Relaxed surfaces of Al2TeO6 (P42/mnm)

Miller indices refer to the conventional cell with roughly a = 4.4 Å, c = 8.7 Å. A slab's termination, or an adsorbate's site, needn't be the most stable one. Unless it was free, the lattice is the bulk crystal's, which may come from another functional.

A (110) slab (16 Al, 48 O and 8 Te atoms), relaxed in r2SCAN:
72
Lattice="6.3004 0 0 0 8.7242 0 0 0 26.1829" pbc="T T F"
O 0 2.919 7.032
O 0 5.806 7.032
O 0 0 7.094
Al 0 1.413 8.081
Al 0 7.311 8.081
O 1.962 1.484 8.241
O 4.338 1.484 8.241
Te 0 4.362 8.191
O 1.992 4.362 8.25
O 4.308 4.362 8.25
O 1.962 7.24 8.241
O 4.338 7.24 8.241
Te 3.15 0 8.486
Al 3.15 2.954 8.533
Al 3.15 5.77 8.533
O 0 0 9.544
O 0 2.909 9.522
O 0 5.815 9.522
O 3.15 0 10.344
O 3.15 2.893 10.339
O 3.15 5.832 10.339
Te 0 0 11.436
Al 0 2.919 11.396
Al 0 5.805 11.396
O 1.248 1.473 11.502
O 5.053 1.473 11.502
O 1.229 4.362 11.495
O 5.072 4.362 11.495
O 1.248 7.251 11.502
O 5.053 7.251 11.502
Al 3.15 1.449 11.618
Te 3.15 4.362 11.598
Al 3.15 7.275 11.618
O 3.15 0 12.784
O 3.15 2.902 12.813
O 3.15 5.823 12.813
O 0 0 13.399
O 0 2.902 13.369
O 0 5.823 13.369
Al 0 1.449 14.565
Te 0 4.362 14.585
Al 0 7.275 14.565
Te 3.15 0 14.746
O 1.903 1.473 14.681
O 4.398 1.473 14.681
O 1.922 4.362 14.688
O 4.379 4.362 14.688
O 1.903 7.251 14.681
O 4.398 7.251 14.681
Al 3.15 2.919 14.787
Al 3.15 5.805 14.787
O 0 0 15.839
O 0 2.893 15.844
O 0 5.832 15.844
O 3.15 0 16.639
O 3.15 2.909 16.661
O 3.15 5.815 16.661
Al 0 2.954 17.65
Al 0 5.77 17.65
Te 0 0 17.697
O 1.188 1.484 17.942
O 5.113 1.484 17.942
O 1.158 4.362 17.933
O 5.142 4.362 17.933
O 1.188 7.24 17.942
O 5.113 7.24 17.942
Te 3.15 4.362 17.992
Al 3.15 1.413 18.102
Al 3.15 7.311 18.102
O 3.15 0 19.089
O 3.15 2.919 19.151
O 3.15 5.806 19.151

A (101) slab (12 Al, 36 O and 6 Te atoms), relaxed in r2SCAN:
54
Lattice="4.4551 0 0 0 9.7959 0 0 0 25.085" pbc="T T F"
O 1.59 1.811 7.085
O 0.638 6.709 7.085
O 3.479 3.716 7.23
O 3.204 8.614 7.23
Al 2.297 0.242 7.62
Al 4.386 5.14 7.62
Te 2.306 2.88 8.476
O 1.312 4.53 8.508
Te 4.377 7.778 8.476
O 0.916 9.428 8.508
O 3.287 1.231 8.736
O 3.395 6.129 8.736
O 0.967 2.235 9.782
O 1.261 7.133 9.782
Al 0.052 0.573 9.951
O 3.15 3.796 9.965
Al 2.175 5.471 9.951
O 3.532 8.694 9.965
O 0.875 4.826 11.104
O 1.353 9.724 11.104
Al 0.024 3.134 11.183
Al 2.203 8.032 11.183
O 3.614 1.47 11.34
O 3.069 6.368 11.34
O 1.359 2.547 12.442
O 0.869 7.445 12.442
Te 2.228 0.846 12.543
Te 0 5.744 12.543
O 3.586 4.042 12.643
O 3.096 8.94 12.643
O 0.841 0.222 13.745
O 1.386 5.12 13.745
Al 2.252 3.456 13.902
Al 4.431 8.354 13.902
O 3.102 1.764 13.981
O 3.58 6.662 13.981
Al 4.403 1.118 15.134
O 0.923 2.794 15.12
Al 2.28 6.016 15.134
O 1.305 7.692 15.12
O 3.194 4.354 15.303
O 3.488 9.252 15.303
O 1.168 0.46 16.349
O 1.06 5.358 16.349
O 3.539 2.06 16.577
Te 0.078 3.71 16.609
O 3.143 6.958 16.577
Te 2.149 8.608 16.609
Al 2.158 1.449 17.465
Al 0.069 6.347 17.465
O 1.251 2.874 17.855
O 0.976 7.772 17.855
O 3.817 4.778 18
O 2.865 9.676 18

A (100) slab (12 Al, 36 O and 6 Te atoms), relaxed in r2SCAN:
54
Lattice="4.4551 0 0 0 8.7242 0 0 0 27.1458" pbc="T T F"
O 0.705 1.433 7.009
O 0.634 4.362 7.05
O 0.705 7.292 7.009
Te 0.09 0 8.028
Al 0.16 2.968 7.96
Al 0.16 5.756 7.96
O 3.491 1.456 8.779
O 3.514 4.362 8.805
O 3.491 7.268 8.779
O 1.36 0 9.416
O 1.336 2.871 9.384
O 1.336 5.854 9.384
Al 2.262 1.446 10.24
Te 2.25 4.362 10.213
Al 2.262 7.278 10.24
O 3.14 0 11.071
O 3.135 2.889 11.093
O 3.135 5.836 11.093
O 0.912 1.461 11.6
O 0.897 4.362 11.595
O 0.912 7.264 11.6
Te 0.028 0 12.468
Al 0.025 2.921 12.451
Al 0.025 5.803 12.451
O 3.599 1.464 13.329
O 3.614 4.362 13.304
O 3.599 7.26 13.329
O 1.387 0 13.842
O 1.372 2.898 13.817
O 1.372 5.826 13.817
Al 2.252 1.441 14.695
Te 2.256 4.362 14.678
Al 2.252 7.284 14.695
O 3.14 2.901 15.545
O 3.14 5.823 15.545
O 3.124 0 15.551
O 0.908 1.474 16.053
O 0.912 4.362 16.075
O 0.908 7.251 16.053
Te 0.022 0 16.932
Al 0.034 2.916 16.905
Al 0.034 5.809 16.905
O 3.587 4.362 17.73
O 3.564 1.491 17.762
O 3.564 7.233 17.762
O 1.286 0 18.34
O 1.264 2.906 18.367
O 1.264 5.818 18.367
Te 2.318 4.362 19.117
Al 2.388 1.394 19.186
Al 2.388 7.33 19.186
O 2.862 0 20.096
O 2.932 2.929 20.136
O 2.932 5.795 20.136

A (201) slab (20 Al, 60 O and 10 Te atoms), relaxed in r2SCAN:
90
Lattice="4.4551 0 0 0 18.0083 0 0 0 26.3911" pbc="T T F"
O 0.554 6.173 7.13
O 0.705 9.024 7.771
O 3.49 3.206 7.898
Al 4.391 4.675 8.011
O 1.608 1.268 8.153
Te 0.077 7.439 8.46
O 0.592 11.79 8.502
O 3.425 5.894 8.911
O 3.245 16.376 8.927
O 1.347 4.276 8.974
Al 2.308 17.821 9.019
Al 0.119 10.274 9.136
O 0.796 14.556 9.182
Te 2.319 2.598 9.283
O 3.456 8.618 9.503
Al 0.148 12.926 9.736
O 1.327 7.035 9.785
O 3.307 1.053 9.878
O 0.935 17.426 10.021
O 3.483 11.344 10.249
Al 2.241 5.416 10.273
Te 4.398 15.746 10.315
O 1.309 9.776 10.46
O 3.187 3.814 10.553
O 0.992 2.262 10.694
O 3.464 14.132 10.833
Al 2.239 8.224 10.973
O 1.298 12.622 11.143
Al 0.074 0.614 11.189
O 3.124 6.614 11.399
O 0.908 5.06 11.489
Te 2.229 11.028 11.64
O 3.555 17.005 11.578
O 1.296 15.446 11.755
Al 0.061 3.414 11.89
O 3.122 9.378 12.124
Al 2.203 13.865 12.235
O 0.903 7.88 12.271
O 3.649 1.827 12.367
O 1.378 0.276 12.466
Te 0.036 6.253 12.733
O 3.111 12.248 12.798
Al 2.224 16.616 12.886
O 0.874 10.679 12.984
O 3.614 4.605 13.144
O 1.387 3.115 13.248
O 3.102 15.05 13.407
Al 4.452 9.112 13.506
O 0.883 13.48 13.593
Te 2.264 1.467 13.658
O 3.605 7.444 13.925
O 1.421 5.893 14.024
O 3.13 17.848 14.12
Al 4.43 11.863 14.156
O 0.895 16.35 14.267
Al 2.288 4.306 14.501
O 3.524 10.282 14.637
O 1.328 8.723 14.813
Te 0.001 14.7 14.751
O 3.135 2.66 14.902
O 0.897 1.106 14.992
Al 2.301 7.106 15.202
O 3.526 13.106 15.249
Al 0.011 17.504 15.418
O 1.236 11.596 15.558
O 3.219 5.458 15.697
O 0.959 3.906 15.838
O 3.536 15.952 15.931
Al 0.014 2.304 16.118
Te 2.17 9.983 16.077
O 1.255 14.385 16.142
O 3.162 8.302 16.37
O 1.079 6.667 16.513
O 3.555 0.685 16.606
Al 2.376 12.802 16.655
O 1.229 17.11 16.888
Te 0.092 5.122 17.108
O 3.024 11.172 17.209
Al 2.346 15.455 17.255
O 3.575 3.444 17.418
Al 0.08 7.908 17.372
O 1.198 1.826 17.48
O 1.017 9.352 17.464
Te 2.305 0.281 17.931
O 2.819 13.938 17.889
O 3.836 6.452 18.238
Al 2.163 3.045 18.381
O 1.263 4.514 18.494
O 2.932 16.704 18.62
O 2.782 1.547 19.262
